Relaxed crystal structures

FeCl3 (C2/c), relaxed in r2SCAN+rVV10:
{"group": "C2/c", "cell": {"a": 11.605, "b": 6.302, "c": 6.54, "beta": 124.03}, "sites": [["Fe", "4e", 0, 0.1006, 0.25], ["Cl", "4e", 0, 0.4391, 0.25], ["Cl", "8f", 0.1594, 0.056, 0.1165]]}

GaCl3 (P21/c), no spin, relaxed in r2SCAN+rVV10:
{"group": "P2_1/a", "cell": {"a": 9.457, "b": 6.515, "c": 6.993, "beta": 96.49}, "sites": [["Ga", "4e", 0.0477, 0.0991, 0.21], ["Cl", "4e", 0.1523, 0.0694, 0.9251], ["Cl", "4e", 0.1667, 0.9127, 0.4181], ["Cl", "4e", 0.0029, 0.412, 0.2506]]}

Fe2Cl7 (P-31m), relaxed in r2SCAN+rVV10:
{"group": "P-31m", "cell": {"a": 6.048, "c": 7.613}, "sites": [["Fe", "2c", "1/3", "2/3", 0], ["Cl", "6k", 0.358, 0, 0.1799], ["Cl", "1b", 0, 0, 0.5]]}

Fe4Br2Cl13 (P1), relaxed in r2SCAN+rVV10:
{"group": "P1", "cell": {"a": 6.007, "b": 6.016, "c": 15.172, "alpha": 88.9, "beta": 93.92, "gamma": 120.71}, "sites": [["Fe", "1a", 0.3333, 0.6667, 0.309], ["Fe", "1a", 0.6648, 0.3345, 0.309], ["Fe", "1a", 0.0755, 0.0189, 0.6909], ["Fe", "1a", 0.4068, 0.6867, 0.6908], ["Cl", "1a", 0.3699, 0.0042, 0.3999], ["Cl", "1a", 0.0156, 0.358, 0.3999], ["Cl", "1a", 0.6671, 0.6552, 0.399], ["Cl", "1a", 0.627, -0.0022, 0.2174], ["Cl", "1a", -0.0179, 0.642, 0.2181], ["Cl", "1a", 0.3302, 0.3457, 0.2191], ["Cl", "1a", 0.1126, 0.3553, 0.7822], ["Cl", "1a", 0.758, 0.7117, 0.7817], ["Cl", "1a", 0.4086, 1.0063, 0.7812], ["Cl", "1a", 0.3704, 0.349, 0.6001], ["Cl", "1a", 0.7244, 0.9954, 0.6], ["Cl", "1a", 0.073, 0.6982, 0.6008], ["Cl", "1a", 1.1327, 0.9058, 0.0001], ["Br", "1a", 0.367, 0.6689, 0.9999], ["Br", "1a", 0.6007, 0.4305, 0.9993]]}

Fe4Br2Cl13 (P-1), relaxed in r2SCAN+rVV10:
{"group": "P-1", "cell": {"a": 6.086, "b": 6.045, "c": 14.982, "alpha": 87.66, "beta": 87.6, "gamma": 120.86}, "sites": [["Fe", "2i", 0.0393, 0.0363, 0.3064], ["Fe", "2i", 0.3727, 0.709, 0.3072], ["Cl", "2i", 0.0454, 0.3531, 0.3982], ["Cl", "2i", 0.6849, 0.7061, 0.3979], ["Cl", "2i", 0.3344, 1.0028, 0.3976], ["Cl", "2i", 0.3667, 0.3942, 0.2144], ["Cl", "2i", 0.7281, 1.0389, 0.2162], ["Cl", "2i", 0.0807, 0.7457, 0.2151], ["Cl", "1a", 0, 0, 0], ["Br", "2i", 0.5566, 0.2107, 0.0041]]}

Fe4I2Cl13 (P-1), relaxed in r2SCAN+rVV10:
{"group": "P-1", "cell": {"a": 6.025, "b": 6.099, "c": 15.283, "alpha": 87.3, "beta": 90.02, "gamma": 120.52}, "sites": [["Fe", "2i", 0.0177, 0.0326, 0.3123], ["Fe", "2i", 0.3464, 0.6982, 0.3122], ["Cl", "2i", 0.0274, 0.3502, 0.4006], ["Cl", "2i", 0.6748, 0.7064, 0.4009], ["Cl", "2i", 0.3226, -0.0032, 0.4006], ["Cl", "2i", 0.3365, 0.3823, 0.2225], ["Cl", "2i", 0.6923, 0.0248, 0.2216], ["Cl", "2i", 0.0471, 0.7379, 0.2201], ["Cl", "1a", 0, 0, 0], ["I", "2i", 0.5075, 0.2531, 0.0028]]}

FeBrCl2 (C2/m), relaxed in r2SCAN+rVV10:
{"group": "C2/m", "cell": {"a": 6.052, "b": 10.925, "c": 6.177, "beta": 107.52}, "sites": [["Fe", "4g", 0, 0.1686, 0], ["Br", "4i", 0.2282, 0, 0.249], ["Cl", "8j", 0.2507, 0.3192, 0.2313]]}

FeCl3 (P63/mcm), relaxed in r2SCAN+rVV10:
{"group": "P6_3/mcm", "cell": {"a": 6.077, "c": 5.88}, "sites": [["Fe", "2b", 0, 0, 0], ["Cl", "6g", 0.3079, 0, 0.25]]}
